Relaxed structures from a DFT study of P at the (11-24)[1-100] symmetric tilt grain boundary in hcp Ru

They can include metastable forms and reference structures, such as a clean host or a free molecule. Learned potentials proposed many of the starting structures, and made any amorphous part.

A bicrystal and its third vector (PRu120), relaxed in r2SCAN:
121
Lattice="4.6836 -6.8859 0.0001 4.6836 6.8859 0.0001 0.0005 -0.0001 25.8954" pbc="T T T"
Ru 4.287 -2.733 0
Ru 2.734 0.71 0
Ru 7.422 0.708 0
Ru 4.29 4.152 0
Ru 5.077 -5.186 1.162
Ru 1.95 -1.741 1.162
Ru 6.633 -1.742 1.161
Ru 5.075 1.7 1.162
Ru 4.277 -0.723 1.778
Ru 2.749 2.72 1.777
Ru 7.432 2.719 1.776
Ru 4.277 6.163 1.78
Ru 5.042 -3.06 2.617
Ru 1.983 0.384 2.619
Ru 6.666 0.383 2.618
Ru 5.043 3.827 2.616
Ru 4.254 -5.44 3.555
Ru 2.77 -1.998 3.557
Ru 7.455 -1.999 3.558
Ru 4.254 1.445 3.558
Ru 5.071 -0.934 4.333
Ru 1.953 2.509 4.332
Ru 6.635 2.509 4.333
Ru 5.072 5.951 4.338
Ru 4.3 -3.32 5.187
Ru 2.722 0.123 5.188
Ru 7.411 0.122 5.19
Ru 4.302 3.566 5.192
Ru 5.078 -5.696 6.006
Ru 1.948 -2.25 6.011
Ru 6.63 -2.249 6.008
Ru 5.08 1.19 6.005
Ru 4.29 -1.199 6.87
Ru 2.733 2.246 6.866
Ru 7.422 2.241 6.87
Ru 4.289 5.681 6.88
Ru 5.064 -3.577 7.687
Ru 1.96 -0.134 7.7
Ru 6.644 -0.13 7.696
Ru 5.07 3.309 7.699
Ru 4.291 -5.964 8.546
Ru 4.29 0.923 8.521
Ru 2.734 -2.505 8.551
Ru 7.41 -2.514 8.554
Ru 5.101 -1.454 9.328
Ru 1.906 1.986 9.307
Ru 6.632 2.018 9.321
Ru 5.103 5.428 9.343
Ru 4.323 -3.857 10.261
Ru 2.694 -0.398 10.255
Ru 7.396 -0.379 10.278
Ru 4.319 3.062 10.256
Ru 5.118 0.695 10.995
Ru 5.082 -6.19 11.086
Ru 1.923 -2.743 11.122
Ru 6.614 -2.713 11.105
Ru 4.287 -1.78 11.739
Ru 2.655 1.795 11.727
Ru 7.43 1.736 11.772
Ru 4.274 5.16 11.765
Ru 5.063 -4.167 12.948
Ru 1.953 -0.718 12.948
Ru 6.65 -0.741 12.948
P 4.087 0.328 12.948
Ru 5.104 2.758 12.947
Ru 7.429 1.736 14.123
Ru 4.274 5.159 14.131
Ru 4.286 -1.781 14.157
Ru 2.655 1.795 14.169
Ru 5.081 -6.19 14.809
Ru 1.922 -2.743 14.774
Ru 6.613 -2.713 14.791
Ru 5.118 0.694 14.901
Ru 4.322 -3.857 15.634
Ru 2.693 -0.399 15.641
Ru 7.395 -0.379 15.619
Ru 4.318 3.061 15.64
Ru 5.1 -1.454 16.568
Ru 1.905 1.986 16.589
Ru 6.631 2.018 16.575
Ru 5.102 5.428 16.552
Ru 4.29 -5.965 17.349
Ru 2.733 -2.506 17.344
Ru 7.409 -2.515 17.342
Ru 4.289 0.923 17.375
Ru 5.063 -3.578 18.208
Ru 1.959 -0.135 18.196
Ru 6.644 -0.13 18.2
Ru 5.069 3.309 18.197
Ru 4.289 -1.2 19.026
Ru 2.733 2.245 19.03
Ru 7.421 2.241 19.026
Ru 4.288 5.68 19.015
Ru 5.077 -5.697 19.89
Ru 1.947 -2.25 19.885
Ru 6.629 -2.25 19.887
Ru 5.08 1.19 19.89
Ru 4.3 -3.321 20.708
Ru 2.721 0.123 20.708
Ru 7.41 0.121 20.705
Ru 4.301 3.565 20.704
Ru 5.071 -0.934 21.563
Ru 1.953 2.509 21.564
Ru 6.635 2.509 21.563
Ru 5.071 5.95 21.558
Ru 4.254 -5.441 22.341
Ru 2.77 -1.999 22.338
Ru 7.455 -1.999 22.338
Ru 4.254 1.444 22.337
Ru 5.043 -3.06 23.278
Ru 1.984 0.384 23.277
Ru 6.666 0.383 23.277
Ru 5.043 3.826 23.28
Ru 4.277 -0.723 24.118
Ru 2.75 2.72 24.119
Ru 7.432 2.719 24.12
Ru 4.277 6.162 24.116
Ru 5.077 -5.186 24.734
Ru 1.95 -1.741 24.734
Ru 6.633 -1.742 24.734
Ru 5.076 1.7 24.734

A bicrystal and its third vector (PRu60), relaxed in r2SCAN:
61
Lattice="4.6836 0 -0.0002 0 6.8859 0.0001 -0.001 0.0004 26.0103" pbc="T T T"
Ru 2.737 0.711 0.001
Ru 4.289 4.155 0.001
Ru 0.392 1.705 1.162
Ru 1.947 5.15 1.162
Ru 2.745 2.725 1.773
Ru 4.276 6.168 1.779
Ru 1.981 0.388 2.622
Ru 0.356 3.831 2.618
Ru 4.251 1.455 3.553
Ru 2.767 4.896 3.555
Ru 1.95 2.518 4.329
Ru 0.385 5.958 4.337
Ru 2.722 0.129 5.188
Ru 4.297 3.572 5.189
Ru 0.393 1.194 6.006
Ru 1.944 4.643 6.014
Ru 2.73 2.254 6.858
Ru 4.288 5.692 6.871
Ru 0.382 3.314 7.689
Ru 1.959 6.763 7.701
Ru 4.284 0.93 8.524
Ru 2.727 4.39 8.552
Ru 1.934 2.018 9.308
Ru 0.407 5.437 9.348
Ru 4.317 3.052 10.237
Ru 2.703 6.515 10.256
Ru 0.424 0.681 11.001
Ru 1.92 4.169 11.117
Ru 2.674 1.807 11.774
Ru 4.272 5.102 11.775
P 4.124 0.342 13.005
Ru 0.416 2.772 13.006
Ru 1.995 6.138 13.007
Ru 2.674 1.802 14.238
Ru 4.272 5.098 14.236
Ru 1.921 4.164 14.893
Ru 0.425 0.676 15.01
Ru 4.319 3.046 15.773
Ru 2.704 6.509 15.756
Ru 1.935 2.012 16.704
Ru 0.409 5.431 16.663
Ru 4.286 0.923 17.488
Ru 2.728 4.384 17.459
Ru 0.384 3.307 18.322
Ru 1.96 6.756 18.311
Ru 4.29 5.685 19.141
Ru 2.731 2.247 19.153
Ru 0.395 1.187 20.005
Ru 1.946 4.636 19.997
Ru 2.724 0.123 20.824
Ru 4.299 3.566 20.823
Ru 1.951 2.512 21.682
Ru 0.387 5.952 21.674
Ru 4.253 1.449 22.459
Ru 2.769 4.89 22.456
Ru 1.982 0.382 23.39
Ru 0.358 3.825 23.394
Ru 2.746 2.72 24.238
Ru 4.277 6.163 24.232
Ru 0.391 1.699 24.85
Ru 1.948 5.145 24.849
